Relaxed structures from a DFT study of F on O's site next to interstitial H in HfO2 (Pca21)

They can include metastable forms and reference structures, such as a clean host or a free molecule. Learned potentials proposed many of the starting structures, and made any amorphous part.

A periodic cell (FHHf48O95, charge -2), relaxed in DD-r2SCAN (21.2% exact exchange):
145
Lattice="-5.2256 -10.0338 5.043 -5.2256 5.0169 -10.086 5.2256 -5.0169 -10.086" pbc="T T T"
Hf -0.145 -1.149 -17.684
O -1.393 -4.826 -16.383
O -1.392 0.19 -16.396
O -0.677 -2.16 -15.861
Hf -2.437 -6.189 -15.117
Hf 0.17 -3.846 -15.106
Hf -2.421 -1.179 -15.134
O -3.824 -5.19 -13.88
O -1.216 -4.827 -13.857
O -3.776 -0.181 -13.862
O -1.19 0.198 -13.859
O -4.52 -7.874 -13.334
O -1.933 -7.144 -13.28
O 0.662 -2.879 -13.262
O -4.538 -2.843 -13.315
O -1.91 -2.167 -13.342
Hf -2.682 1.185 -12.654
Hf -2.788 -8.883 -12.629
Hf -5.381 -6.194 -12.631
Hf -0.175 -6.196 -12.593
Hf -2.775 -3.842 -12.61
Hf 2.436 -3.835 -12.607
Hf -0.153 -1.159 -12.556
O -4.014 -10.205 -11.371
O -4.005 -5.2 -11.361
O -1.347 -9.737 -11.312
O 1.202 -5.212 -11.346
O -1.413 -4.821 -11.337
O 3.781 -4.843 -11.349
O -4.028 -0.057 -11.345
O -1.476 0.116 -11.332
F -3.482 2.379 -10.998
O -5.913 -7.175 -10.853
O -3.308 -7.864 -10.813
O 1.916 -2.873 -10.771
O -3.329 -2.824 -10.823
O -0.707 -2.188 -10.783
O -5.894 -2.121 -10.768
O -0.675 -7.14 -10.741
Hf -2.411 -11.21 -10.162
Hf -5.04 -8.854 -10.102
Hf 0.164 -8.879 -10.08
Hf -2.445 -6.201 -10.073
Hf 2.771 -6.185 -10.091
Hf 0.165 -3.862 -10.087
Hf -5.05 -3.844 -10.093
Hf -2.442 -1.177 -10.043
Hf -5.139 1.139 -10.048
H -2.151 1.833 -9.372
O -3.825 -10.231 -8.869
O -3.826 -5.186 -8.853
O -1.239 -9.825 -8.808
O 1.397 -5.228 -8.821
O -6.454 -4.808 -8.835
O -1.213 -4.836 -8.815
O 4.007 -4.823 -8.835
O -3.852 -0.197 -8.835
O -1.175 0.074 -8.762
O -6.456 0.188 -8.812
O -7.141 -7.202 -8.472
O -4.493 -7.848 -8.34
O 3.326 -7.189 -8.281
O -4.527 -2.863 -8.269
O 0.7 -2.881 -8.282
O -1.909 -2.202 -8.253
O -4.512 2.169 -8.315
O -1.944 -12.173 -8.245
O 0.696 -7.878 -8.243
O -1.934 -7.169 -8.225
O -7.143 -2.151 -8.227
Hf -0.193 -11.215 -7.576
Hf -5.44 -6.19 -7.618
Hf -0.18 -6.194 -7.553
Hf -2.783 -3.867 -7.552
Hf 2.449 -3.85 -7.577
Hf -2.752 1.22 -7.553
Hf -2.832 -8.898 -7.549
Hf 2.433 -8.865 -7.55
Hf -8.013 -3.884 -7.518
Hf -5.389 -1.183 -7.547
Hf -0.126 -1.193 -7.547
O -9.341 -5.098 -6.394
O -3.979 -10.254 -6.338
O 1.212 -10.228 -6.307
O -1.398 -9.807 -6.295
O -4.021 -5.248 -6.322
O 1.218 -5.223 -6.297
O -6.589 -4.887 -6.258
O -1.397 -4.82 -6.289
O -3.992 -0.179 -6.322
O -1.366 0.222 -6.286
O -6.196 -7.42 -6.192
O -0.705 -12.181 -5.759
O 1.902 -2.857 -5.8
O -3.426 -7.851 -5.656
O 1.917 -7.875 -5.746
O -0.716 -7.177 -5.732
O -8.512 -2.853 -5.724
O -3.312 -2.862 -5.749
O -5.903 -2.158 -5.727
O -0.695 -2.156 -5.731
O -3.306 2.092 -5.62
Hf 0.171 -13.89 -5.067
Hf -2.483 -11.171 -5.058
Hf 0.163 -8.872 -5.047
Hf -2.45 -6.188 -5.031
Hf -5.05 -3.876 -5.042
Hf 0.186 -3.844 -5.029
Hf -2.437 -1.152 -5.046
Hf -5.23 -8.596 -4.82
Hf -7.374 -6.341 -4.752
O -3.817 -10.211 -3.78
O -1.207 -9.844 -3.794
O -9.059 -5.22 -3.831
O -3.797 -5.177 -3.788
O -1.184 -4.834 -3.766
O -3.833 -0.206 -3.78
O -1.208 0.2 -3.778
O -6.466 -4.715 -3.737
O 0.725 -2.857 -3.251
O -1.923 -12.184 -3.229
O -1.936 -7.161 -3.199
O -4.532 -2.859 -3.211
O -1.919 -2.16 -3.242
O -4.582 -7.993 -2.917
O -7.353 -6.853 -2.56
Hf -2.761 -8.886 -2.512
Hf -5.408 -6.186 -2.501
Hf -0.148 -6.166 -2.495
Hf -2.78 -3.842 -2.51
Hf -0.157 -1.164 -2.53
O -3.979 -10.25 -1.264
O -1.356 -9.824 -1.276
O -3.965 -5.209 -1.255
O -1.407 -4.825 -1.241
O -3.317 -2.853 -0.705
O -0.708 -2.174 -0.713
O -3.229 -7.934 -0.63
O -5.817 -7.094 -0.512
Hf -2.446 -11.19 -0.063
Hf -5.026 -8.857 0.012
Hf -2.464 -6.209 0.021
O -3.815 -10.237 1.236
O -3.834 -5.202 1.266
O -4.509 -7.878 1.844

A periodic cell (FHHf48O95, charge +2), relaxed in r2SCAN:
145
Lattice="-5.2462 -10.0603 5.0588 -5.2462 5.0301 -10.1176 5.2462 -5.0301 -10.1176" pbc="T T T"
Hf -0.172 -1.169 -17.695
O -1.454 -4.791 -16.417
O -1.367 0.247 -16.439
O -0.735 -2.145 -15.851
O -3.272 -2.905 -15.765
H -2.548 -3.463 -15.436
Hf -2.457 -6.233 -15.157
Hf 0.198 -3.846 -15.168
Hf -2.409 -1.021 -15.141
O -3.833 -5.11 -13.931
O -1.204 -4.824 -13.899
O -3.874 -0.209 -13.876
O -1.233 0.214 -13.903
O -4.53 -7.868 -13.371
O -1.977 -2.17 -13.363
O -1.936 -7.171 -13.341
O 0.691 -2.869 -13.341
F -4.586 -2.841 -13.324
Hf -2.79 -8.894 -12.65
Hf -5.411 -6.207 -12.629
Hf -0.153 -6.21 -12.643
Hf -2.704 -3.896 -12.581
Hf 2.454 -3.87 -12.644
Hf -0.182 -1.182 -12.634
Hf -2.805 1.204 -12.612
O -4.019 -10.255 -11.384
O -1.402 -9.859 -11.38
O -4.012 -5.216 -11.393
O 1.223 -5.232 -11.374
O -1.388 -4.851 -11.363
O 3.845 -4.828 -11.376
O -4.045 -0.168 -11.353
O -1.417 0.187 -11.377
O -3.341 -2.85 -10.859
O -3.317 -7.898 -10.823
O -5.932 -7.172 -10.818
O -0.691 -7.194 -10.813
O 1.924 -2.88 -10.813
O -5.947 -2.163 -10.846
O -0.714 -2.187 -10.838
O -3.322 2.177 -10.808
Hf -2.453 -11.227 -10.118
Hf -5.053 -8.87 -10.119
Hf 0.155 -8.9 -10.123
Hf -2.448 -6.22 -10.091
Hf 2.795 -6.202 -10.114
Hf -5.079 -3.859 -10.113
Hf 0.177 -3.863 -10.101
Hf -2.46 -1.168 -10.106
Hf -5.068 1.203 -10.086
O -3.858 -10.259 -8.855
O -3.841 -5.217 -8.857
O -6.469 -4.832 -8.856
O -6.474 0.186 -8.858
O -1.215 0.196 -8.851
O -1.226 -9.87 -8.847
O 1.401 -5.236 -8.84
O -1.216 -4.84 -8.845
O 4.024 -4.838 -8.844
O -3.841 -0.19 -8.837
O -1.936 -12.228 -8.292
O -4.541 -7.889 -8.298
O -7.176 -7.186 -8.288
O -1.912 -7.201 -8.28
O 3.318 -7.206 -8.284
O -4.544 -2.86 -8.298
O 0.706 -2.869 -8.29
O -7.173 -2.162 -8.299
O -1.921 -2.171 -8.303
O -4.553 2.165 -8.274
O 0.71 -7.925 -8.249
Hf 2.465 -8.949 -7.704
Hf -0.183 -11.27 -7.608
Hf -2.814 -8.895 -7.596
Hf -5.418 -6.195 -7.588
Hf -0.16 -6.206 -7.589
Hf -8.041 -3.868 -7.596
Hf -2.785 -3.864 -7.582
Hf 2.455 -3.853 -7.595
Hf -5.412 -1.183 -7.578
Hf -0.174 -1.171 -7.588
Hf -2.786 1.174 -7.582
O 1.206 -10.237 -6.36
O -4.042 -10.263 -6.324
O -1.426 -9.884 -6.327
O 1.261 -5.264 -6.305
O -9.268 -5.222 -6.324
O -4.016 -5.233 -6.328
O -1.382 -4.859 -6.317
O -6.639 -4.822 -6.324
O -4.039 -0.192 -6.315
O -1.409 0.188 -6.322
O -0.696 -12.213 -5.76
O -3.299 -7.908 -5.761
O -5.942 -7.191 -5.77
O -8.573 -2.862 -5.776
O -3.323 -2.871 -5.768
O 1.933 -2.887 -5.752
O -0.701 -2.17 -5.765
O -5.948 -2.144 -5.755
O -3.327 2.169 -5.761
O -0.63 -7.214 -5.739
Hf 0.168 -13.922 -5.06
Hf -2.478 -11.26 -5.05
Hf 0.061 -8.997 -5.134
Hf -5.078 -8.885 -5.056
Hf -7.691 -6.185 -5.054
Hf -2.448 -6.21 -5.054
Hf -5.071 -3.867 -5.07
Hf 0.172 -3.849 -5.06
Hf -2.457 -1.176 -5.054
O -3.838 -10.256 -3.793
O -1.209 -9.862 -3.791
O -9.094 -5.219 -3.792
O -3.842 -5.23 -3.805
O -6.468 -4.823 -3.792
O -1.246 -4.797 -3.788
O -3.842 -0.195 -3.79
O -1.223 0.197 -3.793
O -1.922 -12.217 -3.227
O -4.536 -7.891 -3.242
O -7.172 -7.19 -3.238
O -1.878 -7.196 -3.237
O -4.558 -2.871 -3.238
O 0.686 -2.872 -3.229
O -1.939 -2.147 -3.221
Hf -2.801 -8.885 -2.528
Hf -5.419 -6.204 -2.531
Hf -0.231 -6.075 -2.481
Hf -2.82 -3.84 -2.531
Hf -0.174 -1.165 -2.527
O -4.026 -10.264 -1.268
O -1.4 -9.855 -1.269
O -4.031 -5.225 -1.277
O -1.41 -4.826 -1.265
O -3.329 -7.908 -0.717
O -5.948 -7.195 -0.707
O -3.323 -2.879 -0.681
O -0.699 -2.155 -0.698
Hf -2.454 -11.228 -0.001
Hf -5.088 -8.902 -0.006
Hf -2.461 -6.236 -0.013
O -3.855 -5.258 1.229
O -3.847 -10.263 1.26
O -4.549 -7.911 1.812

A periodic cell (FHHf48O95), relaxed in r2SCAN:
145
Lattice="-5.2462 -10.0603 5.0588 -5.2462 5.0301 -10.1176 5.2462 -5.0301 -10.1176" pbc="T T T"
Hf -0.187 -1.156 -17.678
O -1.406 -4.841 -16.437
O -1.41 0.194 -16.448
O -0.702 -2.155 -15.853
Hf -2.455 -6.19 -15.157
Hf 0.193 -3.861 -15.192
Hf -2.455 -1.201 -15.205
O -3.844 -5.217 -13.901
O -1.212 -4.823 -13.908
O -3.85 -0.234 -13.942
O -1.218 0.173 -13.943
O -4.545 -7.895 -13.348
O -1.933 -7.178 -13.322
O -4.559 -2.862 -13.344
O 0.702 -2.874 -13.35
O -1.938 -2.15 -13.345
Hf -2.761 1.112 -12.794
Hf -0.164 -1.19 -12.652
Hf -2.799 -8.874 -12.624
Hf -5.414 -6.193 -12.647
Hf -0.166 -6.194 -12.648
Hf 2.465 -3.872 -12.641
Hf -2.8 -3.843 -12.637
O -4.036 -10.24 -11.37
O -1.401 -9.854 -11.375
O -4.026 -5.211 -11.373
O 1.217 -5.224 -11.385
O 3.842 -4.864 -11.381
O -1.406 -4.82 -11.379
O -4 -0.057 -11.389
O -1.419 0.241 -11.413
F -3.371 2.534 -11.321
O -5.936 -7.193 -10.852
O -3.319 -7.891 -10.814
O -0.687 -7.183 -10.817
O 1.924 -2.87 -10.827
O -3.339 -2.829 -10.819
O -5.928 -2.149 -10.804
O -0.708 -2.143 -10.829
Hf -2.452 -11.247 -10.121
Hf -5.072 -8.874 -10.114
Hf 0.168 -8.884 -10.11
Hf -2.446 -6.193 -10.118
Hf 2.804 -6.209 -10.109
Hf -5.081 -3.859 -10.099
Hf 0.164 -3.852 -10.125
Hf -2.462 -1.128 -10.119
Hf -5.06 1.139 -9.992
H -3.074 1.456 -9.606
O -3.839 -10.258 -8.851
O 1.401 -5.229 -8.871
O -1.219 -4.839 -8.855
O 4.025 -4.831 -8.853
O -1.203 0.159 -8.861
O -1.217 -9.864 -8.846
O -3.843 -5.249 -8.849
O -6.474 -4.852 -8.846
O -3.949 -0.407 -8.802
O -6.488 0.193 -8.846
O -7.119 -7.241 -8.379
O -1.926 -12.231 -8.294
O -4.55 -7.907 -8.28
O 0.693 -7.905 -8.289
O -1.928 -7.2 -8.299
O 3.295 -7.177 -8.269
O 0.699 -2.871 -8.306
O -7.181 -2.17 -8.292
O -1.929 -2.181 -8.309
O -4.593 -2.954 -8.225
O -4.66 2.102 -8.152
Hf -2.829 1.164 -7.681
Hf -0.171 -11.236 -7.593
Hf -2.791 -8.896 -7.589
Hf 2.445 -8.897 -7.583
Hf -5.421 -6.205 -7.587
Hf -0.176 -6.209 -7.598
Hf -8.055 -3.86 -7.577
Hf -2.797 -3.861 -7.588
Hf 2.451 -3.862 -7.605
Hf -5.436 -1.214 -7.557
Hf -0.174 -1.181 -7.588
O -4.034 -10.263 -6.324
O 1.208 -10.257 -6.316
O -1.412 -9.869 -6.318
O -9.285 -5.161 -6.305
O -4.029 -5.248 -6.309
O 1.219 -5.239 -6.345
O -6.646 -4.834 -6.308
O -1.413 -4.848 -6.327
O -4.015 -0.203 -6.317
O -1.402 0.211 -6.345
O -0.706 -12.228 -5.774
O -3.335 -7.9 -5.758
O 1.92 -7.917 -5.76
O -0.705 -7.2 -5.77
O -3.305 -2.871 -5.751
O 1.929 -2.88 -5.789
O -0.708 -2.169 -5.787
O -3.316 2.169 -5.769
O -6.003 -7.209 -5.741
O -8.562 -2.849 -5.75
O -5.941 -2.162 -5.714
Hf 0.163 -13.905 -5.053
Hf -2.458 -11.235 -5.059
Hf -5.075 -8.899 -5.064
Hf 0.16 -8.889 -5.052
Hf -2.453 -6.207 -5.051
Hf 0.156 -3.865 -5.095
Hf -5.041 -3.847 -5.051
Hf -2.44 -1.149 -5.068
Hf -7.637 -6.132 -4.98
O -3.841 -10.254 -3.796
O -1.224 -9.864 -3.791
O -9.098 -5.244 -3.772
O -3.835 -5.225 -3.78
O -6.464 -4.813 -3.795
O -1.211 -4.84 -3.794
O -3.83 -0.196 -3.793
O -1.196 0.174 -3.792
O 0.705 -2.881 -3.333
O -1.921 -12.223 -3.244
O -4.557 -7.898 -3.236
O -1.919 -7.189 -3.221
O -7.17 -7.118 -3.151
O -4.54 -2.867 -3.222
O -1.904 -2.162 -3.211
Hf -2.796 -8.889 -2.529
Hf -5.398 -6.201 -2.497
Hf -0.172 -6.188 -2.507
Hf -2.775 -3.855 -2.518
Hf -0.129 -1.206 -2.515
O -4.025 -10.263 -1.265
O -1.401 -9.857 -1.261
O -1.405 -4.849 -1.256
O -4.021 -5.216 -1.248
O -3.317 -7.902 -0.712
O -5.915 -7.175 -0.671
O -3.301 -2.87 -0.693
O -0.621 -2.187 -0.65
Hf -2.45 -11.239 -0.013
Hf -5.081 -8.898 -0.002
Hf -2.459 -6.205 0.002
O -3.831 -10.273 1.277
O -3.846 -5.232 1.272
O -4.547 -7.903 1.823

A periodic cell (FHHf48O95, charge -2), relaxed in r2SCAN:
145
Lattice="-5.2462 -10.0603 5.0588 -5.2462 5.0301 -10.1176 5.2462 -5.0301 -10.1176" pbc="T T T"
Hf -0.145 -1.152 -17.745
O -1.403 -4.835 -16.433
O -1.4 0.192 -16.448
O -0.678 -2.167 -15.912
Hf -2.446 -6.204 -15.167
Hf 0.171 -3.856 -15.157
Hf -2.429 -1.185 -15.187
O -3.835 -5.206 -13.922
O -1.217 -4.837 -13.898
O -3.791 -0.188 -13.909
O -1.193 0.2 -13.904
O -4.54 -7.894 -13.373
O -4.56 -2.852 -13.356
O -1.922 -2.173 -13.384
O -1.943 -7.164 -13.322
O 0.663 -2.883 -13.304
Hf -2.801 -8.907 -12.673
Hf -5.404 -6.211 -12.672
Hf -2.788 -3.852 -12.653
Hf -2.704 1.178 -12.707
Hf -0.177 -6.213 -12.635
Hf 2.444 -3.845 -12.649
Hf -0.154 -1.16 -12.598
O -4.032 -10.235 -11.407
O -4.026 -5.216 -11.395
O 1.201 -5.227 -11.38
O 3.789 -4.854 -11.383
O -1.425 -4.83 -11.37
O -4.051 -0.061 -11.383
O -1.487 0.128 -11.367
O -1.355 -9.759 -11.345
F -3.479 2.38 -11.032
O -5.936 -7.194 -10.883
O -3.341 -2.83 -10.856
O -3.32 -7.885 -10.847
O -0.676 -7.159 -10.774
O 1.924 -2.881 -10.803
O -0.707 -2.191 -10.818
O -5.917 -2.128 -10.801
Hf -2.42 -11.24 -10.195
Hf -5.058 -8.877 -10.137
Hf 0.165 -8.902 -10.113
Hf -2.453 -6.218 -10.107
Hf 2.782 -6.201 -10.125
Hf -5.069 -3.855 -10.128
Hf 0.165 -3.872 -10.122
Hf -2.451 -1.179 -10.079
Hf -5.159 1.14 -10.083
H -2.133 1.845 -9.394
O -3.837 -10.26 -8.897
O -3.836 -5.2 -8.88
O -6.478 -4.817 -8.863
O 4.027 -4.834 -8.861
O -3.862 -0.198 -8.864
O -1.24 -9.849 -8.834
O 1.407 -5.244 -8.848
O -1.213 -4.848 -8.841
O -1.176 0.071 -8.788
O -6.477 0.19 -8.838
O -7.176 -7.22 -8.487
O -4.514 -7.87 -8.366
O -1.953 -12.206 -8.27
O 0.697 -7.898 -8.269
O 3.339 -7.209 -8.306
O -4.547 -2.87 -8.295
O 0.701 -2.89 -8.307
O -7.174 -2.157 -8.25
O -1.919 -2.209 -8.28
O -4.527 2.177 -8.344
O -1.945 -7.189 -8.249
Hf -0.195 -11.246 -7.602
Hf -2.845 -8.922 -7.575
Hf 2.441 -8.888 -7.576
Hf -5.46 -6.204 -7.646
Hf -0.183 -6.211 -7.579
Hf -2.794 -3.877 -7.579
Hf 2.458 -3.862 -7.603
Hf -5.411 -1.187 -7.573
Hf -0.126 -1.2 -7.571
Hf -2.762 1.222 -7.579
Hf -8.045 -3.895 -7.542
O -3.998 -10.285 -6.356
O -9.386 -5.109 -6.414
O 1.212 -10.258 -6.325
O -1.407 -9.83 -6.313
O -4.04 -5.263 -6.341
O 1.219 -5.239 -6.317
O -6.62 -4.89 -6.277
O -1.407 -4.831 -6.306
O -4.011 -0.18 -6.343
O -1.375 0.225 -6.304
O -6.192 -7.416 -6.194
O -0.707 -12.213 -5.778
O 1.925 -7.897 -5.764
O -3.324 -2.867 -5.767
O 1.912 -2.867 -5.815
O -3.434 -7.876 -5.67
O -0.717 -7.196 -5.748
O -8.545 -2.86 -5.739
O -5.924 -2.161 -5.743
O -0.698 -2.164 -5.749
O -3.319 2.099 -5.637
Hf 0.17 -13.925 -5.085
Hf -2.493 -11.199 -5.077
Hf 0.163 -8.896 -5.066
Hf -5.068 -3.886 -5.062
Hf -2.446 -1.154 -5.064
Hf -2.461 -6.207 -5.049
Hf 0.184 -3.857 -5.049
Hf -5.249 -8.619 -4.831
Hf -7.395 -6.356 -4.764
O -3.829 -10.242 -3.788
O -1.208 -9.87 -3.805
O -9.091 -5.235 -3.845
O -3.811 -5.193 -3.798
O -1.188 -4.846 -3.776
O -3.844 -0.208 -3.791
O -1.209 0.202 -3.788
O -6.486 -4.727 -3.747
O 0.721 -2.866 -3.263
O -1.93 -2.166 -3.251
O -1.932 -12.219 -3.238
O -1.947 -7.181 -3.208
O -4.552 -2.866 -3.221
O -4.601 -8.01 -2.926
O -7.381 -6.872 -2.565
Hf -2.773 -8.911 -2.521
Hf -5.43 -6.2 -2.504
Hf -0.154 -6.186 -2.506
Hf -2.792 -3.852 -2.521
Hf -0.158 -1.168 -2.541
O -3.999 -10.28 -1.264
O -1.367 -9.849 -1.278
O -3.984 -5.224 -1.255
O -1.419 -4.836 -1.243
O -3.329 -2.859 -0.707
O -0.704 -2.179 -0.714
O -3.243 -7.954 -0.632
O -5.841 -7.115 -0.512
Hf -2.456 -11.222 -0.062
Hf -5.045 -8.881 0.012
Hf -2.474 -6.226 0.02
O -3.827 -10.266 1.242
O -3.846 -5.216 1.272
O -4.528 -7.897 1.849
